Relaxed structures from a DFT study of the fcc Cu(001) / fcc Ir(001) junction

They can include metastable forms and reference structures, such as a clean host or a free molecule. Learned potentials proposed many of the starting structures, and made any amorphous part.

The stack (Cu28Ir20), relaxed in r2SCAN under constraints:
48
Lattice="5.2473 0 0 0 5.2473 0 0 0 34" pbc="T T F"
Cu 1.312 1.312 6.5
Cu 3.935 1.312 6.5
Cu 1.312 3.935 6.5
Cu 3.935 3.935 6.5
Cu 0 0 8.186
Cu 2.624 0 8.186
Cu 0 2.624 8.186
Cu 2.624 2.624 8.186
Cu 1.312 1.312 9.873
Cu 3.935 1.312 9.873
Cu 1.312 3.935 9.873
Cu 3.935 3.935 9.873
Cu 0 0 11.564
Cu 2.624 0 11.564
Cu 0 2.624 11.564
Cu 2.624 2.624 11.564
Cu 1.312 1.312 13.251
Cu 3.935 1.312 13.251
Cu 1.312 3.935 13.251
Cu 3.935 3.935 13.251
Cu 0 0 14.929
Cu 2.624 0 14.929
Cu 0 2.624 14.929
Cu 2.624 2.624 14.928
Cu 1.312 1.312 16.621
Cu 3.935 1.312 16.621
Cu 1.312 3.935 16.621
Cu 3.935 3.935 16.621
Ir 0 0 18.513
Ir 2.624 0 18.513
Ir 0 2.624 18.513
Ir 2.624 2.624 18.513
Ir 1.312 1.312 20.431
Ir 3.935 1.312 20.431
Ir 1.312 3.935 20.431
Ir 3.935 3.935 20.431
Ir 0 0 22.43
Ir 2.624 0 22.43
Ir 0 2.624 22.43
Ir 2.624 2.624 22.43
Ir 1.312 1.312 24.406
Ir 3.935 1.312 24.406
Ir 1.312 3.936 24.406
Ir 3.935 3.936 24.406
Ir 0 0.001 26.384
Ir 2.624 0.001 26.384
Ir 0 2.624 26.384
Ir 2.624 2.624 26.384

One of the parted halves (Cu28), relaxed in r2SCAN with the first 12 atoms held:
28
Lattice="5.2473 0 0 0 5.2473 0 0 0 34" pbc="T T F"
Cu 1.312 1.312 6.5
Cu 3.935 1.312 6.5
Cu 1.312 3.935 6.5
Cu 3.935 3.935 6.5
Cu 0 0 8.186
Cu 2.624 0 8.186
Cu 0 2.624 8.186
Cu 2.624 2.624 8.186
Cu 1.312 1.312 9.873
Cu 3.935 1.312 9.873
Cu 1.312 3.935 9.873
Cu 3.935 3.935 9.873
Cu 0.001 0 11.557
Cu 2.624 0 11.557
Cu 0.001 2.623 11.558
Cu 2.624 2.625 11.559
Cu 1.312 1.312 13.241
Cu 3.935 1.312 13.239
Cu 1.311 3.936 13.243
Cu 3.936 3.936 13.24
Cu 2.625 0.001 14.94
Cu 5.246 0.001 14.941
Cu 2.625 2.624 14.939
Cu 5.245 2.623 14.94
Cu 1.313 1.314 16.565
Cu 3.934 1.313 16.57
Cu 1.312 3.935 16.564
Cu 3.936 3.935 16.568

One of the parted halves (Ir20), relaxed in r2SCAN with the first 8 atoms held:
20
Lattice="5.2473 0 0 0 5.2473 0 0 0 34" pbc="T T F"
Ir 1.312 1.312 24.406
Ir 3.935 1.312 24.406
Ir 1.312 3.936 24.406
Ir 3.935 3.936 24.406
Ir 0 0.001 26.384
Ir 2.624 0.001 26.384
Ir 0 2.624 26.384
Ir 2.624 2.624 26.384
Ir 0 0.003 18.548
Ir 2.624 0.003 18.548
Ir 0 2.627 18.549
Ir 2.624 2.627 18.547
Ir 1.312 1.315 20.435
Ir 3.936 1.314 20.435
Ir 1.312 3.938 20.435
Ir 3.935 3.938 20.435
Ir 0 0.002 22.434
Ir 2.624 0.001 22.434
Ir 0 2.625 22.434
Ir 2.624 2.625 22.434
